Relaxed point defects in Al5PSi18C20N4 (Pm)

Each is one defect in a periodic cell, named by the atoms that it adds and removes. Nearby atoms may have rearranged, and its site needn't be the most stable one. Unless it was free, the lattice is the bulk crystal's, which may come from another functional.

One interstitial Si atom (Al20C80N16P4Si73, charge +4), loosely relaxed in r2SCAN:
193
Lattice="10.667 -6.17 -0.0006 10.667 6.17 -0.0006 -0.0088 0 15.1339" pbc="T T T"
C 10.661 -3.083 1.814
C 15.997 -3.078 1.805
C 10.661 3.083 1.814
C 15.997 3.077 1.805
C 2.667 -1.542 1.912
C 7.999 -1.541 1.881
C 13.339 -1.534 1.874
C 18.661 -1.538 1.873
C 2.668 1.541 1.912
C 7.999 1.54 1.881
C 13.34 1.534 1.874
C 18.66 1.537 1.873
C 0.006 -0.001 2.004
C 5.335 0 1.97
C 10.672 0 1.966
C 16.004 0 1.964
Si 12.455 -3.061 2.44
Si 1.768 0 2.441
Si 12.455 3.06 2.44
Si 9.755 -4.635 2.457
Si 7.121 -3.086 2.455
Si 4.464 -1.538 2.455
Si 9.773 -1.517 2.476
Si 15.114 -1.518 2.475
Si 7.105 -0.001 2.489
Si 12.435 -0.001 2.483
Si 17.761 -0.001 2.488
Si 4.464 1.537 2.454
Si 9.773 1.516 2.476
Si 15.113 1.516 2.476
Si 7.121 3.085 2.455
Si 9.755 4.634 2.457
N 7.091 -3.092 4.238
N 12.437 -3.045 4.233
N 12.437 3.043 4.234
N 7.091 3.091 4.238
N 9.731 -4.596 4.253
N 4.469 -1.592 4.253
N 9.774 -1.562 4.265
N 15.109 -1.558 4.261
N 7.124 -0.001 4.28
N 12.467 -0.001 4.272
N 17.788 -0.001 4.276
N 4.469 1.591 4.252
N 9.774 1.56 4.265
N 15.109 1.557 4.262
N 9.731 4.595 4.253
N 1.791 -0.001 4.479
Al 11.446 -4.447 4.871
Al 3.778 -0.001 4.861
Al 11.446 4.445 4.872
Al 8.843 -3.062 4.972
Al 14.224 -3.063 4.97
Al 6.256 -1.56 4.968
Al 11.549 -1.502 4.967
Al 16.885 -1.537 4.969
Al 8.897 -0.001 4.974
Al 14.237 -0.001 4.971
Al 19.538 -0.001 4.968
Al 11.549 1.5 4.967
Al 16.885 1.535 4.97
Al 6.257 1.558 4.968
Al 8.844 3.06 4.971
Al 14.224 3.061 4.97
Si 1.788 0 6.287
C 11.593 -4.692 6.909
C 8.888 -3.097 6.936
C 14.234 -3.058 6.939
C 11.566 -1.551 6.931
C 6.211 -1.548 6.933
C 16.889 -1.542 6.933
C 3.492 -0.001 6.908
C 8.892 -0.002 6.936
C 14.231 -0.001 6.935
C 19.533 -0.001 6.937
C 6.211 1.546 6.932
C 11.566 1.549 6.932
C 16.889 1.54 6.933
C 8.888 3.094 6.936
C 14.233 3.056 6.939
C 11.594 4.69 6.91
Si 16.019 -3.068 7.563
Si 10.634 -3.029 7.566
Si 8.003 -1.535 7.558
Si 13.34 -1.515 7.565
Si 18.643 -1.55 7.563
Si 5.397 -0.001 7.563
Si 10.658 -0.002 7.557
Si 16.003 -0.002 7.557
Si 8.003 1.531 7.558
Si 13.34 1.512 7.565
Si 18.643 1.547 7.564
Si 10.633 3.026 7.566
Si 16.019 3.065 7.564
Si 13.417 -4.485 7.688
Si 21.175 -0.002 7.684
Si 13.416 4.483 7.688
C 5.321 -0.001 9.446
C 10.672 -3.098 9.451
C 2.67 -1.548 9.508
C 7.998 -1.543 9.46
C 13.336 -1.538 9.465
C 18.666 -1.538 9.463
C 10.67 -0.001 9.455
C 16.003 -0.002 9.458
C 2.67 1.545 9.508
C 7.999 1.539 9.459
C 13.336 1.536 9.465
C 18.665 1.535 9.464
C 5.331 3.087 9.467
C 10.672 3.094 9.451
C 15.998 3.08 9.466
C 10.662 6.168 9.504
Si 11.548 -4.619 10.112
Si 8.874 -3.09 10.074
Si 14.233 -3.056 10.105
Si 6.223 -1.551 10.08
Si 11.562 -1.535 10.08
Si 16.887 -1.536 10.082
Si 3.576 -0.002 10.116
Si 8.896 -0.002 10.08
Si 14.236 -0.001 10.087
Si 19.531 -0.002 10.115
Si 6.223 1.548 10.079
Si 11.562 1.532 10.081
Si 16.887 1.533 10.082
Si 8.874 3.087 10.074
Si 14.233 3.054 10.106
Si 11.548 4.616 10.113
C 11.555 -4.63 11.99
C 8.877 -3.086 11.962
C 14.209 -3.083 11.979
C 6.22 -1.538 11.975
C 11.554 -1.543 11.975
C 16.888 -1.539 11.976
C 3.571 -0.001 11.997
C 8.903 -0.001 11.98
C 14.24 -0.001 11.985
C 19.568 -0.001 11.998
C 6.22 1.536 11.975
C 11.554 1.54 11.976
C 16.889 1.537 11.977
C 8.877 3.084 11.963
C 14.21 3.08 11.98
C 11.554 4.628 11.991
Si 9.772 -4.61 12.597
Si 7.093 -3.087 12.575
Si 12.43 -3.08 12.587
Si 4.448 -1.563 12.597
Si 9.776 -1.558 12.587
Si 15.115 -1.554 12.595
Si 1.794 -0.001 12.61
Si 7.13 -0.001 12.599
Si 12.463 -0.001 12.595
Si 17.789 -0.001 12.605
Si 4.448 1.561 12.598
Si 9.776 1.556 12.587
Si 15.115 1.551 12.595
Si 7.093 3.085 12.575
Si 12.429 3.078 12.587
Si 9.771 4.608 12.597
C 9.765 -4.518 14.498
C 7.022 -3.085 14.508
C 12.356 -3.086 14.521
C 4.431 -1.655 14.499
C 9.764 -1.653 14.487
C 15.099 -1.651 14.489
C 1.88 -0.001 14.476
C 7.215 -0.001 14.462
C 12.547 -0.001 14.457
C 17.879 -0.001 14.463
C 15.1 1.649 14.489
C 4.431 1.653 14.498
C 9.764 1.651 14.486
C 7.022 3.083 14.508
C 12.356 3.084 14.522
C 9.765 4.517 14.498
P 10.625 -3.08 15.08
P 15.964 -3.079 15.077
Si 2.662 -1.545 15.106
Si 7.995 -1.543 15.104
Si 13.332 -1.538 15.102
Al 0.02 -0.001 15.116
Al 5.36 -0.001 15.113
Al 10.688 -0.001 15.112
Al 16.023 -0.001 15.115
Si 2.662 1.544 15.106
Si 7.995 1.542 15.104
Si 13.332 1.536 15.102
Si 18.656 1.542 15.101
P 10.625 3.079 15.08
P 15.964 3.078 15.077
Si 7.989 4.627 15.101

One interstitial Si atom (Al20C80N16P4Si73, charge +3, atomic moments summing to 0.2 μB), loosely relaxed in r2SCAN:
193
Lattice="10.667 -6.17 -0.0006 10.667 6.17 -0.0006 -0.0088 0 15.1339" pbc="T T T"
C 10.663 -3.084 1.815
C 16.001 -3.078 1.802
C 10.663 3.083 1.815
C 16.001 3.077 1.803
C 2.667 -1.541 1.9
C 8 -1.542 1.878
C 13.339 -1.534 1.872
C 18.661 -1.539 1.872
C 2.668 1.54 1.901
C 8 1.541 1.878
C 13.339 1.532 1.873
C 18.661 1.538 1.872
C 0.011 -0.001 1.999
C 5.335 -0.001 1.971
C 10.672 -0.001 1.965
C 16.005 0 1.968
Si 12.462 -3.065 2.443
Si 1.775 -0.001 2.446
Si 12.462 3.064 2.443
Si 9.757 -4.641 2.461
Si 7.123 -3.086 2.46
Si 4.458 -1.541 2.457
Si 9.773 -1.517 2.48
Si 15.113 -1.519 2.479
Si 7.107 -0.001 2.491
Si 12.435 -0.001 2.488
Si 17.765 -0.001 2.493
Si 4.458 1.539 2.457
Si 9.773 1.516 2.48
Si 15.113 1.519 2.479
Si 7.123 3.084 2.46
Si 9.757 4.639 2.461
N 7.09 -3.086 4.242
N 12.443 -3.048 4.23
N 4.463 -1.602 4.244
N 4.464 1.6 4.245
N 12.442 3.046 4.23
N 7.09 3.083 4.242
N 9.728 -4.602 4.25
N 9.773 -1.56 4.265
N 15.11 -1.557 4.263
N 7.131 -0.001 4.276
N 12.464 -0.002 4.276
N 17.788 -0.001 4.279
N 9.773 1.558 4.265
N 15.11 1.555 4.264
N 9.729 4.599 4.251
N 1.799 -0.001 4.484
Al 11.44 -4.44 4.889
Al 3.8 -0.001 4.879
Al 11.441 4.44 4.886
Al 8.852 -3.065 4.976
Al 14.223 -3.064 4.968
Al 6.242 -1.545 4.974
Al 11.547 -1.514 4.972
Al 16.885 -1.54 4.973
Al 8.898 -0.001 4.974
Al 14.238 -0.001 4.974
Al 19.542 -0.002 4.967
Al 6.242 1.542 4.973
Al 11.547 1.51 4.971
Al 16.886 1.538 4.973
Al 8.851 3.062 4.975
Al 14.223 3.062 4.968
Si 1.784 0 6.301
C 11.59 -4.682 6.917
C 8.883 -3.096 6.941
C 14.232 -3.062 6.942
C 6.217 -1.554 6.938
C 11.566 -1.548 6.937
C 16.89 -1.542 6.937
C 3.495 -0.001 6.917
C 8.894 -0.001 6.939
C 14.23 -0.001 6.938
C 19.536 -0.001 6.941
C 11.566 1.546 6.936
C 16.889 1.54 6.936
C 6.217 1.552 6.938
C 8.884 3.094 6.94
C 14.231 3.06 6.942
C 11.591 4.679 6.916
Si 10.638 -3.038 7.548
Si 5.388 -0.001 7.537
Si 16.02 -3.07 7.562
Si 18.643 -1.551 7.563
Si 8.001 -1.537 7.559
Si 13.337 -1.515 7.564
Si 10.662 -0.001 7.557
Si 16.004 -0.001 7.552
Si 8.002 1.533 7.559
Si 13.337 1.514 7.563
Si 18.643 1.548 7.563
Si 10.637 3.035 7.55
Si 16.02 3.067 7.561
Si 13.406 -4.494 7.687
Si 21.185 -0.001 7.683
Si 13.406 4.492 7.687
C 10.669 -3.096 9.446
C 5.321 -0.001 9.435
C 10.67 3.094 9.446
C 15.996 -3.083 9.467
C 7.999 -1.539 9.461
C 13.334 -1.538 9.466
C 18.663 -1.538 9.466
C 10.668 -0.002 9.458
C 16.002 -0.001 9.457
C 2.67 1.548 9.51
C 7.999 1.537 9.462
C 13.334 1.536 9.466
C 18.664 1.536 9.465
C 15.997 3.08 9.467
C 13.337 4.621 9.51
C 10.659 6.169 9.505
Si 11.547 -4.616 10.106
Si 8.875 -3.087 10.07
Si 14.231 -3.056 10.105
Si 6.222 -1.546 10.073
Si 11.558 -1.537 10.077
Si 16.885 -1.536 10.08
Si 3.578 -0.001 10.108
Si 8.896 -0.001 10.083
Si 14.236 -0.001 10.085
Si 19.53 -0.001 10.113
Si 6.221 1.544 10.073
Si 11.559 1.535 10.076
Si 16.885 1.534 10.08
Si 8.875 3.085 10.07
Si 14.231 3.055 10.104
Si 11.547 4.615 10.107
C 11.553 -4.629 11.986
C 8.877 -3.086 11.96
C 14.209 -3.082 11.979
C 6.219 -1.537 11.971
C 11.554 -1.543 11.974
C 16.888 -1.539 11.977
C 3.573 -0.001 11.993
C 8.905 -0.001 11.983
C 14.238 -0.001 11.984
C 19.567 -0.001 11.998
C 6.219 1.535 11.972
C 11.554 1.541 11.973
C 16.888 1.538 11.977
C 8.877 3.085 11.96
C 14.209 3.08 11.979
C 11.554 4.627 11.986
Si 9.772 -4.61 12.597
Si 7.094 -3.085 12.572
Si 12.428 -3.08 12.586
Si 4.448 -1.563 12.596
Si 9.776 -1.559 12.587
Si 15.115 -1.553 12.595
Si 1.794 -0.001 12.603
Si 7.129 -0.001 12.597
Si 12.462 -0.001 12.594
Si 17.788 -0.001 12.605
Si 4.448 1.561 12.596
Si 9.776 1.557 12.587
Si 15.115 1.551 12.595
Si 7.094 3.083 12.572
Si 12.428 3.078 12.587
Si 9.772 4.609 12.597
C 9.765 -4.519 14.497
C 7.023 -3.085 14.504
C 12.356 -3.085 14.518
C 4.432 -1.655 14.496
C 9.765 -1.654 14.487
C 15.101 -1.651 14.488
C 1.881 -0.001 14.466
C 7.214 -0.001 14.46
C 12.546 -0.001 14.455
C 17.878 -0.001 14.462
C 15.101 1.649 14.488
C 4.432 1.652 14.495
C 9.765 1.652 14.486
C 7.023 3.083 14.504
C 12.356 3.083 14.519
C 9.765 4.517 14.497
P 10.626 -3.082 15.083
P 15.965 -3.08 15.078
Si 2.662 -1.544 15.105
Si 7.995 -1.543 15.105
Si 13.333 -1.537 15.103
Al 0.024 -0.001 15.118
Al 5.359 -0.001 15.116
Al 10.689 -0.001 15.114
Al 16.023 -0.001 15.12
Si 2.662 1.542 15.105
Si 7.995 1.541 15.105
Si 13.332 1.536 15.103
Si 18.656 1.542 15.102
P 10.626 3.08 15.083
P 15.965 3.078 15.078
Si 7.989 4.626 15.103

One interstitial P atom (Al20C80N16P5Si72, charge +5), loosely relaxed in r2SCAN:
193
Lattice="10.667 -6.17 -0.0006 10.667 6.17 -0.0006 -0.0088 0 15.1339" pbc="T T T"
C 10.661 -3.083 1.809
C 15.998 -3.079 1.807
C 10.661 3.082 1.809
C 15.998 3.079 1.807
C 13.347 -4.607 1.87
C 8 -1.541 1.881
C 13.339 -1.535 1.876
C 18.661 -1.539 1.876
C 8 1.54 1.881
C 13.339 1.534 1.876
C 18.661 1.538 1.876
C 13.347 4.607 1.87
Si 1.765 -0.001 2.045
C 5.336 0 1.964
C 10.672 -0.001 1.966
C 16.004 0 1.969
C 21.323 -0.001 1.979
Si 12.451 -3.059 2.438
Si 12.45 3.058 2.438
Si 9.755 -4.625 2.455
Si 7.121 -3.085 2.458
Si 4.468 -1.534 2.452
Si 9.773 -1.515 2.476
Si 15.114 -1.518 2.478
Si 7.107 -0.001 2.487
Si 12.434 -0.001 2.487
Si 17.762 -0.001 2.492
Si 4.468 1.533 2.452
Si 9.773 1.514 2.476
Si 15.113 1.517 2.478
Si 7.121 3.084 2.457
Si 9.755 4.624 2.455
N 7.09 -3.09 4.241
N 12.436 -3.061 4.232
N 4.456 -1.583 4.25
N 4.456 1.582 4.25
N 7.09 3.088 4.241
N 12.435 3.06 4.232
N 9.742 -4.603 4.251
N 9.774 -1.563 4.264
N 15.107 -1.561 4.265
N 7.122 -0.001 4.278
N 12.464 -0.001 4.275
N 17.789 -0.001 4.28
N 9.774 1.561 4.264
N 15.107 1.559 4.265
N 9.743 4.602 4.251
N 1.783 -0.001 4.704
Al 11.466 -4.486 4.867
Al 3.733 -0.001 4.858
Al 11.466 4.484 4.869
Al 8.849 -3.066 4.967
Al 14.221 -3.065 4.967
Al 6.249 -1.554 4.964
Al 11.549 -1.51 4.962
Al 16.884 -1.538 4.97
Al 8.896 -0.001 4.97
Al 14.236 -0.001 4.971
Al 19.539 -0.001 4.966
Al 11.549 1.508 4.962
Al 16.884 1.536 4.97
Al 6.249 1.552 4.963
Al 8.849 3.063 4.967
Al 14.221 3.064 4.967
P 1.787 0 6.38
C 11.616 -4.735 6.928
C 8.89 -3.101 6.935
C 14.233 -3.057 6.94
C 11.567 -1.556 6.93
C 6.205 -1.547 6.932
C 16.89 -1.543 6.935
C 3.445 -0.002 6.926
C 8.892 -0.001 6.933
C 14.23 -0.001 6.936
C 19.532 -0.001 6.938
C 6.205 1.545 6.932
C 16.889 1.541 6.935
C 11.567 1.554 6.931
C 8.89 3.098 6.935
C 14.233 3.056 6.94
C 11.617 4.733 6.928
Si 16.02 -3.065 7.566
Si 10.618 -3.004 7.585
Si 8.003 -1.533 7.558
Si 13.341 -1.511 7.568
Si 18.64 -1.549 7.568
Si 5.42 -0.001 7.581
Si 10.656 -0.002 7.557
Si 16.004 -0.001 7.557
Si 8.003 1.529 7.558
Si 13.34 1.509 7.568
Si 18.64 1.547 7.568
Si 10.617 3 7.585
Si 16.02 3.063 7.567
Si 13.427 -4.463 7.719
Si 21.151 -0.002 7.716
Si 13.426 4.462 7.719
C 10.671 -3.098 9.456
C 7.998 -1.541 9.456
C 13.336 -1.538 9.466
C 18.664 -1.538 9.466
C 5.32 -0.002 9.452
C 10.67 -0.002 9.453
C 16.003 -0.002 9.458
C 2.671 1.548 9.526
C 7.998 1.538 9.457
C 13.336 1.535 9.466
C 18.664 1.535 9.466
C 5.331 3.088 9.468
C 10.671 3.094 9.457
C 15.997 3.079 9.467
C 13.338 4.619 9.526
C 10.659 6.168 9.522
Si 11.547 -4.617 10.121
Si 8.869 -3.089 10.076
Si 14.237 -3.049 10.114
Si 6.225 -1.554 10.082
Si 11.564 -1.531 10.082
Si 16.885 -1.534 10.085
Si 3.577 -0.001 10.126
Si 8.896 -0.002 10.082
Si 14.239 -0.001 10.089
Si 19.523 -0.001 10.124
Si 11.564 1.528 10.083
Si 16.885 1.532 10.085
Si 6.225 1.551 10.082
Si 14.237 3.046 10.114
Si 8.869 3.086 10.076
Si 11.547 4.614 10.121
C 11.553 -4.628 11.997
C 8.875 -3.084 11.96
C 14.212 -3.079 11.982
C 6.223 -1.538 11.972
C 11.553 -1.54 11.973
C 16.889 -1.539 11.979
C 3.572 -0.001 12.007
C 8.904 -0.001 11.979
C 14.24 -0.001 11.986
C 19.566 -0.001 12.002
C 6.223 1.536 11.972
C 11.553 1.538 11.973
C 16.889 1.537 11.979
C 8.875 3.081 11.96
C 14.211 3.077 11.982
C 11.553 4.626 11.997
Si 9.766 -4.606 12.593
Si 7.094 -3.087 12.576
Si 12.43 -3.073 12.582
Si 4.455 -1.566 12.592
Si 9.776 -1.556 12.585
Si 15.117 -1.55 12.599
Si 1.791 -0.001 12.609
Si 7.132 -0.001 12.597
Si 12.465 -0.001 12.597
Si 17.787 -0.001 12.609
Si 15.117 1.549 12.599
Si 4.455 1.565 12.592
Si 9.776 1.554 12.586
Si 7.094 3.085 12.576
Si 12.43 3.071 12.582
Si 9.766 4.604 12.594
C 9.76 -4.51 14.491
C 7.025 -3.085 14.509
C 12.356 -3.077 14.51
C 4.445 -1.658 14.487
C 9.765 -1.652 14.485
C 15.102 -1.65 14.492
C 1.884 -0.001 14.499
C 7.218 -0.001 14.46
C 12.547 -0.001 14.458
C 17.88 -0.001 14.467
C 15.102 1.649 14.492
C 4.445 1.656 14.486
C 9.766 1.65 14.485
C 7.025 3.083 14.509
C 12.356 3.075 14.511
C 9.759 4.509 14.491
Si 13.351 -4.595 15.064
P 10.625 -3.077 15.076
P 15.97 -3.076 15.077
Si 7.996 -1.542 15.105
Si 13.335 -1.533 15.103
Al 5.365 -0.001 15.107
Al 10.689 -0.001 15.113
Al 16.024 0 15.121
Al 21.316 -0.001 15.068
Si 7.996 1.541 15.105
Si 13.335 1.532 15.103
Si 18.652 1.544 15.103
P 10.625 3.076 15.076
P 15.97 3.075 15.078
Si 7.985 4.625 15.104
Si 13.351 4.594 15.064

One interstitial P atom (Al20C80N16P5Si72, charge +4, atomic moments summing to 0.3 μB), loosely relaxed in r2SCAN:
193
Lattice="10.667 -6.17 -0.0006 10.667 6.17 -0.0006 -0.0088 0 15.1339" pbc="T T T"
C 10.663 -3.085 1.809
C 16 -3.08 1.804
C 10.663 3.083 1.809
C 16 3.079 1.804
C 13.348 -4.606 1.853
C 8 -1.541 1.879
C 13.338 -1.534 1.873
C 18.664 -1.539 1.876
C 8 1.54 1.878
C 13.339 1.533 1.873
C 18.664 1.538 1.876
C 13.348 4.604 1.851
C 0 -0.001 1.972
C 5.335 -0.001 1.964
C 10.672 -0.001 1.964
C 16.006 0 1.969
Si 1.787 -0.002 2.218
Si 12.459 -3.067 2.434
Si 4.457 -1.536 2.449
Si 4.457 1.535 2.449
Si 12.459 3.065 2.433
Si 9.762 -4.639 2.455
Si 7.122 -3.086 2.456
Si 9.774 -1.518 2.473
Si 15.113 -1.52 2.476
Si 7.104 -0.001 2.485
Si 12.435 -0.001 2.485
Si 17.765 -0.001 2.491
Si 9.774 1.517 2.473
Si 15.113 1.519 2.476
Si 7.122 3.085 2.456
Si 9.762 4.637 2.455
N 7.09 -3.088 4.24
N 12.437 -3.064 4.227
N 4.451 -1.585 4.245
N 4.452 1.584 4.245
N 7.09 3.086 4.24
N 12.437 3.062 4.227
N 9.744 -4.605 4.251
N 9.773 -1.562 4.262
N 15.108 -1.561 4.263
N 7.123 -0.001 4.275
N 12.463 -0.001 4.275
N 17.791 -0.001 4.28
N 9.773 1.561 4.261
N 15.108 1.559 4.264
N 9.744 4.602 4.251
N 1.775 0.001 4.724
Al 11.465 -4.484 4.884
Al 3.721 0 4.857
Al 11.467 4.485 4.881
Al 8.854 -3.068 4.967
Al 14.219 -3.069 4.96
Al 6.239 -1.549 4.962
Al 11.548 -1.517 4.961
Al 16.885 -1.539 4.968
Al 8.896 -0.001 4.965
Al 14.236 -0.001 4.969
Al 19.545 -0.001 4.959
Al 6.239 1.547 4.962
Al 11.549 1.515 4.96
Al 16.885 1.537 4.968
Al 8.854 3.066 4.967
Al 14.219 3.068 4.96
P 1.777 0.001 6.433
C 11.606 -4.715 6.941
C 8.889 -3.1 6.937
C 14.231 -3.06 6.938
C 11.567 -1.555 6.931
C 6.205 -1.549 6.932
C 16.889 -1.542 6.934
C 3.453 -0.001 6.931
C 8.891 -0.001 6.931
C 14.23 -0.001 6.935
C 19.535 -0.001 6.938
C 6.205 1.546 6.932
C 16.889 1.54 6.934
C 11.567 1.553 6.93
C 8.888 3.098 6.937
C 14.231 3.059 6.938
C 11.607 4.714 6.94
Si 16.019 -3.066 7.564
Si 10.624 -3.013 7.58
Si 18.64 -1.55 7.565
Si 8.001 -1.533 7.556
Si 13.339 -1.513 7.565
Si 5.408 -0.001 7.571
Si 10.656 -0.001 7.554
Si 16.003 -0.001 7.555
Si 8.001 1.53 7.556
Si 13.339 1.51 7.565
Si 18.64 1.548 7.565
Si 10.623 3.01 7.58
Si 16.019 3.064 7.563
Si 13.42 -4.466 7.723
Si 21.153 -0.001 7.723
Si 13.42 4.464 7.722
C 5.322 -0.001 9.448
C 10.668 -3.094 9.458
C 15.997 -3.082 9.466
C 7.997 -1.541 9.455
C 13.335 -1.538 9.465
C 18.664 -1.538 9.465
C 10.668 -0.001 9.451
C 16.002 -0.002 9.458
C 21.324 -0.001 9.527
C 2.671 1.549 9.529
C 7.998 1.538 9.456
C 13.335 1.535 9.465
C 18.664 1.535 9.466
C 10.669 3.091 9.457
C 15.997 3.08 9.466
C 13.338 4.618 9.528
Si 11.545 -4.614 10.12
Si 8.869 -3.087 10.076
Si 14.236 -3.049 10.115
Si 6.225 -1.552 10.079
Si 11.561 -1.531 10.081
Si 16.885 -1.535 10.084
Si 3.579 -0.001 10.122
Si 8.895 -0.002 10.08
Si 14.237 -0.001 10.088
Si 19.522 -0.001 10.126
Si 6.225 1.549 10.079
Si 11.561 1.529 10.08
Si 16.885 1.533 10.084
Si 14.236 3.047 10.114
Si 8.87 3.085 10.075
Si 11.545 4.612 10.12
C 11.553 -4.628 11.991
C 8.876 -3.085 11.96
C 14.212 -3.079 11.982
C 6.224 -1.539 11.969
C 11.554 -1.539 11.971
C 16.889 -1.539 11.978
C 3.575 -0.001 11.997
C 8.904 -0.001 11.978
C 14.239 -0.001 11.985
C 19.566 -0.001 12.004
C 6.223 1.536 11.97
C 11.553 1.537 11.97
C 16.889 1.537 11.978
C 8.876 3.082 11.96
C 14.211 3.077 11.981
C 11.554 4.626 11.991
Si 9.77 -4.607 12.596
Si 7.095 -3.087 12.576
Si 12.428 -3.075 12.582
Si 4.454 -1.564 12.591
Si 9.776 -1.557 12.586
Si 15.117 -1.551 12.599
Si 1.795 -0.001 12.601
Si 7.131 -0.001 12.596
Si 12.463 -0.001 12.596
Si 17.787 -0.001 12.61
Si 15.117 1.549 12.599
Si 4.454 1.562 12.592
Si 9.776 1.555 12.586
Si 7.095 3.085 12.575
Si 12.428 3.073 12.582
Si 9.77 4.605 12.596
C 9.765 -4.515 14.49
C 7.026 -3.086 14.507
C 12.355 -3.079 14.505
C 4.443 -1.657 14.482
C 9.766 -1.653 14.484
C 15.102 -1.65 14.49
C 1.886 -0.001 14.466
C 7.217 -0.001 14.458
C 12.548 -0.001 14.456
C 17.88 -0.001 14.466
C 15.102 1.648 14.49
C 4.443 1.655 14.482
C 9.766 1.651 14.484
C 7.025 3.084 14.506
C 12.355 3.076 14.505
C 9.764 4.512 14.491
Si 7.991 -4.628 15.105
Si 13.342 -4.609 15.069
P 10.627 -3.08 15.076
P 15.968 -3.079 15.077
Si 7.996 -1.543 15.104
Si 13.333 -1.537 15.102
Al 0.009 -0.001 15.088
Al 5.362 -0.001 15.108
Al 10.689 -0.001 15.112
Al 16.024 -0.001 15.122
Si 7.996 1.541 15.103
Si 13.333 1.535 15.102
P 10.627 3.078 15.075
P 15.968 3.077 15.077
Si 7.991 4.626 15.105
Si 13.343 4.607 15.068
